Relaxed point defects in CaAl2O4 (Pnma)

Each is one defect in a periodic cell, named by the atoms that it adds and removes. Nearby atoms may have rearranged, and its site needn't be the most stable one. Unless it was free, the lattice is the bulk crystal's, which may come from another functional.

O in place of one Al atom (Al31Ca16O65, charge -4, atomic moments summing to 0.9 μB), loosely relaxed in r2SCAN:
112
Lattice="-8.907 -5.734 0 8.907 -5.734 0 0 -5.734 10.3133" pbc="T T T"
O -1.157 -5.021 0.043
O 1.046 -9.357 0.223
O -7.86 -6.417 0.223
O 1.03 -6.65 0.322
O 1.031 -3.39 0.323
O 3.796 -9.33 0.746
O 3.824 -6.464 0.748
O -5.11 -6.445 0.746
O 3.825 -3.577 0.748
Al -0.709 -9.326 1.097
Al -0.629 -6.44 1.075
Al 8.198 -6.45 1.097
Al -0.628 -3.602 1.075
Al -3.888 -7.884 1.174
Al 5.018 -7.891 1.174
Al -3.87 -5.021 1.163
Al 5.029 -5.021 1.195
Ca 2.092 -5.02 1.253
Ca 2.185 -10.754 1.629
O -2.633 -9.325 1.652
Ca -6.722 -7.861 1.652
Ca 2.184 -7.913 1.652
O -2.672 -6.479 1.66
O 6.273 -6.451 1.652
O -2.672 -3.562 1.659
O -0.214 -10.755 2.251
O -0.234 -7.905 2.27
O -0.153 -5.021 2.273
O -0.234 -2.137 2.27
O -4.722 -7.864 2.942
O 4.184 -7.913 2.941
O 4.193 -5.021 2.93
O -4.703 -5.021 2.966
O 1.83 -12.17 3.585
Ca -2.288 -10.755 3.637
O 1.829 -9.339 3.585
Ca -2.285 -7.886 3.572
Ca 6.622 -7.891 3.572
O 1.821 -6.467 3.574
Ca -2.285 -5.021 3.555
O 1.821 -3.574 3.573
Al 0.554 -10.755 4.048
Al -8.354 -7.888 4.024
Al 0.552 -7.887 4.024
Al 0.594 -5.021 3.989
Al -5.228 -9.306 4.066
Al 3.703 -9.332 4.15
Al 3.678 -6.47 4.065
Al -5.203 -6.444 4.15
O -0.634 -12.224 4.409
O -0.636 -9.287 4.411
O -0.691 -6.434 4.41
O -0.69 -3.607 4.41
O -3.557 -9.241 4.872
O 5.348 -6.537 4.87
O 5.458 -9.339 4.955
O -3.449 -6.438 4.956
O -5.508 -10.755 5.354
O 3.433 -10.755 5.415
O 3.405 -7.931 5.401
O -5.501 -7.846 5.401
O 0.723 -13.686 5.849
O 0.722 -7.824 5.849
O -2.029 -10.763 5.906
O 0.705 -10.754 5.902
O 0.712 -5.021 5.877
Al -3.802 -10.756 6.151
Al 5.186 -10.755 6.235
Al -3.724 -7.89 6.21
Al 5.182 -7.887 6.209
Al 8.392 -9.31 6.29
Al -0.515 -6.464 6.291
Al -0.578 -12.144 6.381
Al -0.575 -9.362 6.384
O -1.828 -13.628 6.68
O -1.828 -7.882 6.681
O -1.789 -5.021 6.718
Ca -6.612 -9.304 6.797
Ca 2.295 -6.472 6.797
Ca 2.232 -12.167 6.923
Ca 2.234 -9.343 6.922
O -4.192 -12.174 7.362
O 4.771 -12.204 7.393
O -4.192 -9.336 7.362
O 4.77 -9.305 7.393
O -1.17 -10.749 7.571
O 0.275 -12.535 8.004
O 0.28 -8.972 8.005
O 0.25 -15.124 8.107
O 0.25 -6.385 8.107
O -6.224 -10.754 8.737
O 2.917 -10.754 8.724
Ca 6.819 -9.315 8.69
Ca -2.088 -6.459 8.69
O 2.731 -13.651 8.764
O 2.732 -7.857 8.765
Ca -2.033 -12.199 8.868
Ca -2.036 -9.308 8.871
Al -4.949 -12.186 9.169
Al 3.989 -12.169 9.178
Al -4.95 -9.323 9.169
Al 3.989 -9.339 9.179
Al 0.77 -13.601 9.3
Al -8.16 -10.754 9.279
Al 0.771 -7.906 9.301
O -3.714 -13.62 9.597
O -3.754 -10.754 9.584
O 5.279 -10.754 9.635
O -3.716 -7.889 9.597
O -1.022 -13.684 10.188
O 7.908 -10.755 10.159
O -1.022 -7.824 10.188

Ca in place of one O atom (Al32Ca17O63, charge +2), loosely relaxed in r2SCAN:
112
Lattice="-8.907 -5.734 0 8.907 -5.734 0 0 -5.734 10.3133" pbc="T T T"
O 0.95 -3.643 0.147
O 1.031 -9.303 0.181
O -7.876 -6.468 0.181
O 0.947 -6.397 0.152
O 3.764 -9.309 0.722
O -5.143 -6.463 0.722
O 3.799 -6.474 0.712
O 3.795 -3.566 0.706
Al -0.709 -9.319 1.054
Al -3.898 -7.873 1.148
Al 5.01 -7.899 1.149
Al -0.78 -6.469 1.072
Al 8.198 -6.452 1.055
Al -3.917 -5.019 1.129
Al 5.066 -5.02 1.14
Al -0.782 -3.568 1.072
Ca 2.159 -10.753 1.609
O -2.633 -9.324 1.559
Ca -6.752 -7.879 1.599
Ca 2.156 -7.893 1.601
O -2.655 -6.46 1.578
O 6.275 -6.448 1.56
O -2.655 -3.578 1.578
Ca 2.086 -5.018 2.077
O -0.214 -10.752 2.205
O -0.216 -7.874 2.211
O -0.254 -5.017 2.227
O -0.215 -2.163 2.21
O -4.691 -7.899 2.914
O 4.217 -7.873 2.916
O -4.694 -5.019 2.903
O 4.225 -5.019 2.932
Ca -2.276 -10.752 3.538
Ca -2.285 -7.888 3.524
Ca 6.622 -7.882 3.525
Ca -2.322 -5.018 3.511
O 1.819 -12.187 3.571
O 1.819 -9.317 3.572
O 1.796 -6.475 3.659
O 1.796 -3.561 3.661
Al 0.561 -10.751 3.997
Al -8.355 -7.87 4.018
Al 0.552 -7.898 4.018
Al -5.137 -9.3 4.122
Al 3.738 -9.322 4.077
Al 3.769 -6.471 4.122
Al -5.169 -6.449 4.076
Al 0.447 -5.017 4.112
O -0.681 -12.185 4.386
O -0.681 -9.319 4.386
O -0.701 -6.454 4.418
O -0.701 -3.581 4.418
O -3.416 -9.323 4.94
O 5.487 -9.317 4.902
O -3.42 -6.453 4.9
O 5.491 -6.448 4.941
O -5.45 -10.752 5.346
O 3.468 -10.752 5.341
O -5.441 -7.879 5.345
O 3.466 -7.891 5.346
O 0.679 -13.61 5.895
O 0.666 -10.752 5.888
O 0.678 -7.892 5.895
O 0.679 -5.017 5.923
Al -3.729 -10.752 6.205
Al 5.233 -10.752 6.154
Al -3.688 -7.896 6.158
Al 5.218 -7.874 6.16
Al -0.575 -12.188 6.255
Al -0.575 -9.315 6.255
Al 8.358 -9.305 6.29
Al -0.55 -6.464 6.289
O -1.807 -13.614 6.7
Ca 2.293 -12.176 6.71
O -1.827 -10.752 6.714
Ca -6.604 -9.311 6.733
Ca 2.292 -9.327 6.71
O -1.807 -7.89 6.697
Ca 2.302 -6.459 6.732
O -1.789 -5.018 6.719
O 4.813 -12.217 7.302
O 4.811 -9.288 7.303
O -4.229 -12.189 7.364
O -4.229 -9.314 7.364
O 0.243 -15.044 8.082
O 0.135 -12.201 8.066
O 0.132 -9.3 8.063
O 0.243 -6.459 8.081
Ca -2.227 -12.204 8.643
Ca -2.227 -9.301 8.641
O 2.673 -13.601 8.71
O -6.279 -10.751 8.72
Ca 6.851 -9.326 8.679
O 2.671 -7.899 8.707
Ca -2.054 -6.445 8.68
Al 4.15 -12.362 8.952
Al 4.144 -9.145 8.955
Al 0.261 -10.748 9.125
Al 0.707 -13.628 9.236
Al -5.028 -12.149 9.161
Al -8.157 -10.752 9.244
Al -5.027 -9.356 9.162
Al 0.708 -7.875 9.235
O 5.129 -10.755 9.524
O -3.707 -13.581 9.566
O -3.798 -10.753 9.554
O -3.706 -7.925 9.567
O -1.018 -13.615 10.109
O -1.184 -10.752 10.132
Ca 2.557 -10.759 10.059
O 7.915 -10.753 10.106
O -1.016 -7.891 10.109

Ca in place of one O atom (Al32Ca17O63, charge +4), loosely relaxed in r2SCAN:
112
Lattice="-8.907 -5.734 0 8.907 -5.734 0 0 -5.734 10.3133" pbc="T T T"
O 1.023 -9.319 0.216
O -7.883 -6.441 0.201
O 1.043 -3.573 0.154
O 1.042 -6.456 0.321
O -5.1 -6.455 0.745
O 3.815 -9.323 0.763
O 3.793 -6.442 0.801
O 3.781 -3.575 0.77
Al -0.734 -9.294 1.029
Al 8.179 -6.464 1.016
Al -3.892 -7.875 1.145
Al 5.008 -7.886 1.143
Al -0.703 -6.447 1.117
Al -3.856 -5.027 1.149
Al 5.007 -5.005 1.15
Al -0.696 -3.59 1.061
Ca 2.25 -10.752 1.48
O -2.637 -9.301 1.583
Ca -6.738 -7.877 1.61
Ca 2.183 -7.891 1.616
O 6.286 -6.452 1.58
O -2.62 -6.444 1.607
Ca 2.176 -5 1.646
O -2.621 -3.594 1.567
O -0.291 -10.735 2.151
O -0.227 -2.134 2.226
O -0.255 -7.933 2.315
O -0.223 -4.994 2.259
O -4.685 -7.866 2.954
O 4.235 -7.881 2.963
O -4.711 -5.023 2.973
O 4.252 -5.014 2.962
Ca -2.326 -10.678 3.43
Ca 6.591 -7.962 3.396
O 1.818 -9.307 3.515
Ca -2.317 -7.833 3.539
O 1.742 -12.14 3.576
Al 0.584 -10.699 3.644
O 1.816 -6.434 3.59
Ca -2.308 -5.009 3.58
O 1.821 -3.571 3.58
Al -8.334 -7.916 4.027
Al 0.609 -7.826 4.029
Al 0.544 -4.985 4.01
Al -5.181 -9.298 4.082
Al 3.687 -9.335 4.085
Al -5.213 -6.44 4.115
Al 3.674 -6.446 4.062
O -0.701 -12.127 4.44
O -0.697 -6.447 4.439
O -0.708 -3.527 4.444
O -0.441 -9.57 4.661
O 5.373 -9.357 4.995
O -3.378 -9.313 4.985
O 5.562 -6.467 4.969
O -3.486 -6.401 4.992
O -5.452 -10.756 5.342
O 3.163 -10.788 5.423
O -5.436 -7.908 5.359
O 3.41 -7.852 5.353
Al -1.827 -12.251 5.777
O 0.789 -13.606 5.88
O 0.687 -7.816 5.91
O 0.697 -4.973 5.887
Al -3.704 -7.863 6.213
Ca 0.482 -11.422 6.297
Al 5.247 -10.756 6.27
Al -3.872 -10.65 6.263
Al 8.412 -9.244 6.321
Al 5.019 -7.992 6.269
Al -0.536 -6.314 6.311
Al -0.662 -8.992 6.362
O -1.931 -13.68 6.731
O -1.803 -10.751 6.711
O -1.794 -4.967 6.745
Ca -6.624 -9.344 6.786
O -1.857 -7.788 6.754
Ca 2.283 -6.405 6.796
Ca 2.383 -9.212 6.87
Ca 2.655 -12.401 6.996
O -4.213 -12.178 7.342
O 4.77 -12.18 7.426
O 4.646 -9.358 7.417
O -4.23 -9.277 7.4
O 0.266 -9.463 7.895
O 0.245 -15.018 8.096
O 0.244 -6.447 8.083
O 0.411 -12.197 8.231
Ca 6.762 -9.318 8.734
O 2.653 -7.873 8.748
Ca -2.134 -6.441 8.729
Ca -2.073 -12.194 8.757
O 2.682 -10.761 8.771
O -6.247 -10.749 8.759
Ca -2.166 -9.332 8.78
O 2.702 -13.643 8.854
Al -4.969 -12.182 9.18
Al -4.989 -9.322 9.207
Al 3.924 -9.325 9.229
Al 0.775 -13.626 9.321
Al 3.97 -12.178 9.291
Al -8.184 -10.735 9.254
Al 0.773 -7.843 9.281
Al 0.799 -10.796 9.352
O -3.749 -13.616 9.563
O -3.738 -10.763 9.564
O 5.164 -10.746 9.606
O -3.73 -7.878 9.603
O -0.97 -10.75 10.133
O 7.901 -10.746 10.095
O -0.973 -7.904 10.082
O -0.988 -13.605 10.155

Ca in place of one O atom (Al32Ca17O63, charge -2), loosely relaxed in r2SCAN:
112
Lattice="-8.907 -5.734 0 8.907 -5.734 0 0 -5.734 10.3133" pbc="T T T"
O 0.994 -9.353 0.221
O -7.889 -6.436 0.212
O 0.952 -6.626 0.251
O 1.015 -3.455 0.279
O 3.761 -9.302 0.727
O -5.144 -6.445 0.734
O 3.839 -6.437 0.913
O 3.807 -3.6 0.868
Al -0.704 -6.477 1.014
Al -0.68 -3.577 1.016
Al -0.723 -9.333 1.07
Al -3.925 -7.908 1.132
Al 4.994 -7.859 1.133
Al 8.194 -6.453 1.079
Al -3.927 -5.009 1.113
Al 5.046 -5.021 1.157
O -2.649 -6.451 1.532
O -2.646 -3.585 1.533
Ca 2.149 -10.741 1.618
O -2.618 -9.325 1.615
Ca 2.172 -7.877 1.604
Ca -6.731 -7.85 1.627
O 6.311 -6.456 1.628
Ca 2.165 -4.937 1.981
O -0.216 -10.757 2.244
O -0.24 -7.899 2.242
O -0.225 -5.021 2.198
O -0.221 -2.15 2.247
O -4.682 -7.867 2.949
O -4.711 -5.013 2.907
O 4.233 -7.904 2.955
O 4.254 -5.006 3.013
Ca -2.282 -10.754 3.546
Ca -2.284 -7.88 3.501
Ca 6.624 -7.894 3.508
Ca -2.301 -5.016 3.455
O 1.811 -12.175 3.595
O 1.812 -9.324 3.589
O 1.813 -6.46 3.627
O 1.81 -3.557 3.678
Al 0.554 -10.756 4.03
Al -8.355 -7.879 4.022
Al 0.554 -7.894 4.003
Al -5.132 -9.29 4.139
Al 3.731 -9.326 4.107
Al 3.768 -6.469 4.122
Al -5.179 -6.436 4.117
Al 0.489 -5.023 4.061
O -0.691 -12.193 4.394
O -0.689 -9.319 4.391
O -0.69 -6.444 4.383
O -0.693 -3.601 4.392
O -3.411 -6.431 4.844
O -3.408 -9.315 4.94
O 5.493 -9.333 4.858
O 5.494 -6.447 4.938
O -5.438 -10.75 5.369
O 3.472 -10.754 5.374
O -5.423 -7.864 5.37
O 3.474 -7.894 5.359
O 0.673 -13.636 5.878
O 0.616 -10.76 5.915
O 0.685 -7.872 5.862
O 0.689 -5.028 5.884
Al 5.274 -10.737 6.13
Al -3.662 -7.883 6.145
Al 5.231 -7.873 6.148
Al -3.726 -10.746 6.224
Al -0.602 -9.282 6.249
Al -0.601 -12.232 6.254
Al 8.354 -9.323 6.281
Al -0.537 -6.454 6.264
O -1.83 -13.638 6.611
O -1.809 -7.87 6.607
O -1.85 -10.748 6.717
Ca -6.629 -9.319 6.726
Ca 2.298 -6.46 6.742
O -1.758 -5.017 6.66
Ca 2.255 -9.369 6.839
Ca 2.282 -12.167 6.93
O 5.013 -12.197 7.252
O 4.929 -9.271 7.273
O -4.206 -12.182 7.358
O -4.21 -9.299 7.355
O -0.074 -12.38 8.027
O -0.05 -9.133 8.027
O 0.159 -15.108 8.081
O 0.223 -6.433 8.079
O 2.458 -13.897 8.636
Ca -2.253 -12.225 8.695
O -6.281 -10.756 8.729
Al 0.395 -10.759 8.73
Ca -2.253 -9.285 8.699
Ca 6.821 -9.338 8.688
O 2.578 -7.673 8.654
Ca -1.991 -6.461 8.674
Al 4.224 -12.112 8.861
Al 4.021 -9.228 8.877
Al -5.097 -9.29 9.145
Al 0.698 -13.676 9.248
Al -5.069 -12.143 9.156
Al -8.162 -10.757 9.254
Al 0.75 -7.872 9.264
O -3.778 -7.862 9.542
O -3.802 -13.62 9.551
O 5.346 -10.793 9.628
O -3.813 -10.739 9.55
Ca 2.493 -10.854 10.007
O -1.019 -10.751 10.03
O -1.079 -13.671 10.136
O 7.923 -10.768 10.138
O -1.033 -7.866 10.142

Ca in place of one O atom (Al32Ca17O63, charge -4), loosely relaxed in r2SCAN:
112
Lattice="-8.907 -5.734 0 8.907 -5.734 0 0 -5.734 10.3133" pbc="T T T"
O 1.018 -9.331 0.208
O -7.889 -6.438 0.208
O 1.012 -6.445 0.385
O 1.013 -3.59 0.385
O 3.759 -9.316 0.733
O -5.148 -6.453 0.732
O 3.793 -6.444 0.745
O 3.793 -3.591 0.745
Al -0.736 -9.335 1.062
Al -3.898 -7.896 1.116
Al 5.009 -7.873 1.116
Al -0.745 -6.471 1.12
Al 8.171 -6.434 1.062
Al -3.941 -5.018 1.115
Al 5.034 -5.017 1.127
Al -0.745 -3.565 1.12
O -2.648 -9.324 1.55
O 6.259 -6.445 1.549
Ca -6.718 -7.882 1.613
Ca 2.189 -7.887 1.613
O -2.663 -6.461 1.562
O -2.663 -3.574 1.561
Ca 2.053 -10.751 1.747
Ca 2.212 -5.018 1.681
O -0.295 -10.751 2.123
O -0.221 -7.871 2.213
O -0.219 -2.165 2.211
O -0.264 -5.017 2.265
O -4.625 -7.912 2.891
O 4.281 -7.857 2.892
O -4.644 -5.017 2.874
O 4.266 -5.018 2.931
Ca -2.172 -10.753 3.539
O 1.934 -9.188 3.505
Ca -2.304 -7.867 3.49
Ca 6.603 -7.901 3.49
O -6.971 -6.581 3.503
Ca -2.306 -5.016 3.522
O 1.829 -6.416 3.557
O 1.83 -3.62 3.557
Al 3.774 -9.3 4.031
Al -8.331 -7.904 3.975
Al 0.574 -7.865 3.977
Al -5.133 -6.468 4.031
Al 0.531 -5.018 4.006
Al -5.133 -9.338 4.082
Al 3.774 -6.43 4.082
O -0.713 -12.337 4.247
O -0.717 -9.168 4.25
O -0.711 -6.409 4.377
O -0.71 -3.626 4.376
Al 0.711 -10.751 4.627
O 5.504 -9.291 4.934
O -3.402 -6.477 4.933
O -3.395 -9.335 4.967
O 5.512 -6.433 4.968
O 3.583 -10.751 5.235
O -5.461 -10.751 5.339
O -5.397 -7.95 5.261
O 3.511 -7.817 5.261
O 0.685 -13.791 5.832
O 0.685 -7.712 5.832
O 0.674 -5.017 5.894
Al -0.725 -12.238 6.056
Al -0.733 -9.272 6.06
Al 5.189 -10.751 6.183
Al -3.721 -7.894 6.192
Al 5.186 -7.874 6.191
Al -3.786 -10.75 6.261
Al 8.363 -9.34 6.265
Al -0.544 -6.43 6.265
Ca 2.397 -12.324 6.528
Ca 2.396 -9.176 6.53
O -1.838 -13.654 6.696
O -1.839 -7.85 6.698
O -1.813 -5.017 6.715
Ca -6.634 -9.306 6.766
Ca 2.274 -6.465 6.766
O -2.167 -10.745 6.999
Ca 0.978 -10.751 7.197
O -4.331 -12.239 7.376
O 4.693 -12.179 7.358
O -4.333 -9.262 7.376
O 4.692 -9.323 7.358
O 0.221 -15.056 8.104
O 0.221 -6.447 8.104
O 0.143 -12.226 8.452
O 0.142 -9.277 8.453
Ca -2.141 -12.186 8.718
O -6.287 -10.751 8.737
Ca -2.142 -9.317 8.723
Ca 6.751 -9.308 8.686
Ca -2.156 -6.46 8.687
O 2.619 -13.612 8.803
O 2.62 -7.891 8.802
O 2.635 -10.752 8.925
Al -5.027 -12.195 9.164
Al 3.868 -12.172 9.164
Al -5.027 -9.308 9.165
Al 3.868 -9.331 9.164
Al 0.719 -13.645 9.327
Al -8.189 -10.751 9.258
Al 0.719 -7.858 9.328
O -3.783 -13.628 9.56
O -3.801 -10.751 9.561
Al 0.661 -10.752 9.572
O 5.147 -10.752 9.553
O -3.783 -7.875 9.56
O 7.881 -10.752 10.057
O -1.039 -13.658 10.182
O -1.039 -7.844 10.182
O -1.071 -10.752 10.256

Ca in place of one O atom (Al32Ca17O63, charge +3, atomic moments summing to 0.4 μB), loosely relaxed in r2SCAN:
112
Lattice="-8.907 -5.734 0 8.907 -5.734 0 0 -5.734 10.3133" pbc="T T T"
O 0.961 -6.361 0.144
O 0.963 -3.677 0.141
O 1.033 -9.298 0.177
O -7.873 -6.472 0.177
O 3.763 -9.308 0.727
O -5.144 -6.462 0.727
O 3.779 -6.464 0.663
O 3.777 -3.574 0.662
Al -0.712 -9.318 1.055
Al -0.8 -6.47 1.097
Al 8.196 -6.454 1.056
Al -3.911 -5.018 1.148
Al 5.038 -5.019 1.141
Al -0.8 -3.567 1.097
Al -3.891 -7.861 1.175
Al 5.016 -7.91 1.176
O -2.649 -9.327 1.541
O 6.259 -6.445 1.542
Ca 2.158 -10.752 1.613
Ca -6.753 -7.883 1.599
Ca 2.154 -7.888 1.6
O -2.658 -6.46 1.609
O -2.658 -3.577 1.61
Ca 2.08 -5.018 1.977
O -0.219 -10.752 2.199
O -0.22 -7.877 2.208
O -0.258 -5.018 2.226
O -0.219 -2.161 2.208
O -4.692 -7.904 2.911
O 4.215 -7.867 2.912
O -4.692 -5.018 2.913
O 4.212 -5.018 2.909
Ca -2.284 -10.752 3.531
Ca -2.285 -7.891 3.542
Ca 6.622 -7.879 3.542
Ca -2.316 -5.018 3.538
O 1.82 -12.189 3.572
O 1.82 -9.315 3.573
O 1.798 -6.464 3.629
O 1.798 -3.571 3.629
Al 0.558 -10.752 3.992
Al -8.353 -7.875 4.011
Al 0.553 -7.895 4.011
Al -5.155 -9.308 4.108
Al 3.738 -9.32 4.073
Al -5.169 -6.451 4.072
Al 3.752 -6.463 4.108
Al 0.472 -5.018 4.091
O -0.681 -12.184 4.384
O -0.681 -9.32 4.384
O -0.694 -6.454 4.415
O -0.694 -3.581 4.416
O -3.426 -9.326 4.943
O 5.481 -9.314 4.925
O -3.426 -6.457 4.925
O 5.481 -6.444 4.943
O -5.459 -10.752 5.342
O 3.467 -10.752 5.349
O -5.448 -7.885 5.338
O 3.458 -7.885 5.339
O 0.679 -13.609 5.895
O 0.673 -10.752 5.884
O 0.679 -7.894 5.894
O 0.682 -5.018 5.918
Al -0.571 -12.183 6.249
Al -3.736 -10.752 6.197
Al 5.225 -10.752 6.168
Al -0.572 -9.321 6.248
Al -3.7 -7.899 6.162
Al 5.206 -7.871 6.162
Al 8.363 -9.307 6.281
Al -0.544 -6.463 6.281
O -1.805 -13.613 6.71
Ca 2.291 -12.197 6.666
O -1.824 -10.752 6.714
Ca -6.603 -9.315 6.734
Ca 2.29 -9.307 6.666
O -1.806 -7.892 6.709
Ca 2.303 -6.455 6.734
O -1.794 -5.018 6.729
O 4.769 -12.218 7.333
O 4.768 -9.285 7.334
O -4.238 -12.191 7.375
O -4.238 -9.312 7.375
O 0.257 -15.035 8.083
O 0.175 -12.168 8.08
O 0.173 -9.336 8.079
O 0.257 -6.469 8.083
Ca -2.218 -12.195 8.625
Ca -2.218 -9.31 8.624
O 2.695 -13.536 8.726
O -6.275 -10.751 8.727
Ca 6.874 -9.323 8.672
O 2.694 -7.964 8.725
Ca -2.031 -6.448 8.672
Al 4.213 -12.458 9.013
Al 4.21 -9.048 9.013
Al 0.704 -13.618 9.246
Al -5.016 -12.124 9.176
Al -8.154 -10.752 9.248
Al 0.193 -10.751 9.195
Al -5.015 -9.38 9.177
Al 0.705 -7.886 9.245
O 5.038 -10.753 9.467
O -3.655 -13.535 9.603
O -3.793 -10.752 9.564
O -3.654 -7.971 9.604
Ca 2.572 -10.756 9.854
O -1.006 -13.6 10.108
O 7.906 -10.753 10.1
O -1.005 -7.906 10.108
O -1.234 -10.752 10.167

Ca in place of one O atom (Al32Ca17O63, charge +1, atomic moments summing to 0.6 μB), loosely relaxed in r2SCAN:
112
Lattice="-8.907 -5.734 0 8.907 -5.734 0 0 -5.734 10.3133" pbc="T T T"
O 1.036 -9.318 0.191
O -7.871 -6.453 0.191
O 0.952 -6.513 0.23
O 0.952 -3.524 0.228
O 3.769 -9.306 0.719
O -5.138 -6.465 0.719
O 3.806 -6.441 0.704
O 3.806 -3.596 0.703
Al -0.713 -9.324 1.062
Al -3.896 -7.887 1.135
Al 5.011 -7.885 1.136
Al -0.744 -6.474 1.057
Al 8.194 -6.447 1.063
Al -3.915 -5.019 1.119
Al 5.06 -5.019 1.132
Al -0.744 -3.562 1.056
Ca 2.16 -10.752 1.613
O -2.633 -9.323 1.583
Ca -6.742 -7.874 1.602
Ca 2.165 -7.898 1.603
O -2.648 -6.455 1.558
O 6.274 -6.449 1.583
O -2.647 -3.583 1.559
Ca 2.116 -5.018 2.054
O -0.215 -10.752 2.22
O -0.229 -7.892 2.231
O -0.247 -5.018 2.22
O -0.228 -2.144 2.23
O -4.691 -7.898 2.916
O 4.216 -7.873 2.917
O -4.699 -5.018 2.903
O 4.226 -5.018 2.947
Ca -2.284 -10.752 3.537
Ca -2.287 -7.885 3.519
Ca 6.62 -7.885 3.519
Ca -2.318 -5.018 3.495
O 1.817 -12.183 3.58
O 1.817 -9.322 3.581
O 1.8 -6.474 3.653
O 1.8 -3.562 3.653
Al 0.557 -10.752 4.012
Al -8.357 -7.87 4.012
Al 0.549 -7.9 4.012
Al -5.141 -9.299 4.126
Al 3.733 -9.324 4.085
Al 3.766 -6.471 4.126
Al -5.174 -6.447 4.084
Al 0.456 -5.017 4.092
O -0.687 -12.181 4.395
O -0.686 -9.323 4.395
O -0.7 -6.45 4.409
O -0.7 -3.586 4.409
O -3.42 -9.321 4.942
O 5.482 -9.323 4.89
O -3.425 -6.447 4.89
O 5.487 -6.449 4.942
O -5.452 -10.752 5.355
O 3.461 -10.752 5.351
O -5.442 -7.874 5.351
O 3.464 -7.896 5.351
O 0.682 -13.618 5.883
O 0.654 -10.752 5.915
O 0.682 -7.886 5.883
O 0.687 -5.018 5.909
Al -3.732 -10.752 6.213
Al 5.238 -10.752 6.155
Al -3.688 -7.888 6.162
Al 5.219 -7.881 6.162
Al -0.592 -12.207 6.252
Al -0.593 -9.296 6.252
Al 8.363 -9.311 6.28
Al -0.544 -6.459 6.28
O -1.817 -13.628 6.668
O -1.838 -10.752 6.721
Ca -6.607 -9.308 6.741
O -1.817 -7.877 6.667
Ca 2.299 -6.463 6.741
O -1.776 -5.018 6.701
Ca 2.293 -12.172 6.757
Ca 2.293 -9.333 6.757
O 4.84 -12.211 7.301
O 4.839 -9.293 7.301
O -4.23 -12.193 7.363
O -4.23 -9.31 7.363
O 0.049 -12.29 8.042
O 0.047 -9.213 8.042
O 0.249 -15.056 8.082
O 0.248 -6.448 8.081
O 2.656 -13.601 8.704
Ca -2.24 -12.217 8.664
O -6.274 -10.752 8.72
Ca -2.24 -9.287 8.663
Ca 6.872 -9.324 8.67
O 2.655 -7.904 8.703
Ca -2.035 -6.446 8.67
Al 0.256 -10.751 8.926
Al 4.167 -12.255 8.974
Al 4.167 -9.251 8.974
Al -5.034 -12.176 9.156
Al -5.034 -9.329 9.156
Al 0.709 -13.638 9.259
Al -8.152 -10.752 9.253
Al 0.708 -7.866 9.258
O -3.798 -10.753 9.55
O -3.725 -13.608 9.557
O 5.282 -10.753 9.563
O -3.725 -7.898 9.557
Ca 2.425 -10.754 10.028
O -1.034 -13.639 10.121
O -1.114 -10.752 10.086
O 7.931 -10.752 10.116
O -1.034 -7.865 10.121

Ca in place of one O atom (Al32Ca17O63, charge -1, atomic moments summing to 0.6 μB), loosely relaxed in r2SCAN:
112
Lattice="-8.907 -5.734 0 8.907 -5.734 0 0 -5.734 10.3133" pbc="T T T"
O 1.015 -9.347 0.212
O -7.887 -6.43 0.209
O 0.984 -6.619 0.282
O 0.992 -3.426 0.284
O 3.769 -9.307 0.724
O -5.137 -6.457 0.726
O 3.821 -6.424 0.809
O 3.818 -3.606 0.794
Al -0.696 -6.472 1.02
Al -0.693 -3.569 1.02
Al -0.717 -9.328 1.071
Al -3.907 -7.9 1.132
Al 4.999 -7.864 1.131
Al 8.192 -6.447 1.073
Al -3.92 -5.015 1.112
Al 5.054 -5.016 1.15
O -2.643 -6.45 1.535
O -2.644 -3.586 1.534
Ca 2.153 -10.751 1.618
O -2.622 -9.322 1.611
Ca -6.73 -7.858 1.615
Ca 2.176 -7.91 1.613
O 6.288 -6.449 1.612
Ca 2.168 -5.012 2.008
O -0.218 -10.754 2.239
O -0.236 -7.9 2.245
O -0.224 -5.019 2.199
O -0.234 -2.141 2.246
O -4.684 -7.881 2.936
O 4.224 -7.89 2.937
O -4.709 -5.017 2.907
O 4.244 -5.015 2.989
Ca -2.284 -10.752 3.546
Ca -2.286 -7.879 3.511
Ca 6.62 -7.892 3.511
Ca -2.31 -5.018 3.465
O 1.812 -12.179 3.589
O 1.813 -9.326 3.589
O 1.811 -6.469 3.64
O 1.811 -3.566 3.645
Al 0.554 -10.754 4.028
Al -8.355 -7.877 4.009
Al 0.552 -7.896 4.007
Al -5.136 -9.294 4.135
Al 3.726 -9.329 4.108
Al 3.77 -6.473 4.133
Al -5.182 -6.44 4.11
Al 0.476 -5.019 4.064
O -0.691 -12.188 4.393
O -0.691 -9.319 4.393
O -0.695 -6.442 4.39
O -0.696 -3.598 4.391
O -3.415 -9.319 4.943
O 5.483 -9.334 4.87
O -3.423 -6.436 4.866
O 5.491 -6.45 4.942
O -5.445 -10.753 5.366
O 3.461 -10.753 5.373
O -5.435 -7.87 5.361
O 3.47 -7.898 5.36
O 0.682 -13.633 5.869
O 0.623 -10.754 5.922
O 0.684 -7.874 5.867
O 0.691 -5.022 5.886
Al 5.255 -10.749 6.145
Al -0.604 -12.236 6.245
Al -3.728 -10.751 6.226
Al -0.606 -9.272 6.245
Al -3.68 -7.883 6.157
Al 5.225 -7.884 6.158
Al 8.364 -9.321 6.272
Al -0.54 -6.453 6.267
O -1.829 -13.646 6.616
O -1.825 -7.859 6.615
O -1.845 -10.751 6.727
Ca -6.619 -9.311 6.738
Ca 2.293 -6.464 6.743
O -1.765 -5.019 6.673
Ca 2.286 -12.153 6.891
Ca 2.281 -9.36 6.87
O 4.921 -12.207 7.287
O 4.905 -9.288 7.293
O -4.214 -12.193 7.361
O -4.216 -9.306 7.36
O -0.061 -12.387 8.02
O -0.059 -9.118 8.02
O 0.21 -15.088 8.078
O 0.225 -6.427 8.079
O 2.545 -13.793 8.661
Ca -2.252 -12.223 8.697
O -6.277 -10.756 8.723
Al 0.347 -10.753 8.671
Ca -2.255 -9.279 8.7
Ca 6.877 -9.321 8.666
O 2.581 -7.739 8.671
Ca -2.012 -6.452 8.664
Al 4.18 -12.139 8.947
Al 4.138 -9.317 8.954
Al -5.075 -9.312 9.147
Al -5.065 -12.175 9.15
Al 0.722 -13.658 9.262
Al -8.157 -10.754 9.255
Al 0.728 -7.857 9.266
O -3.808 -10.748 9.549
O -3.773 -7.86 9.547
O -3.771 -13.632 9.551
O 5.356 -10.752 9.606
O -1.01 -10.753 10.019
Ca 2.389 -10.766 10.003
O -1.051 -13.659 10.135
O 7.928 -10.756 10.13
O -1.045 -7.852 10.136
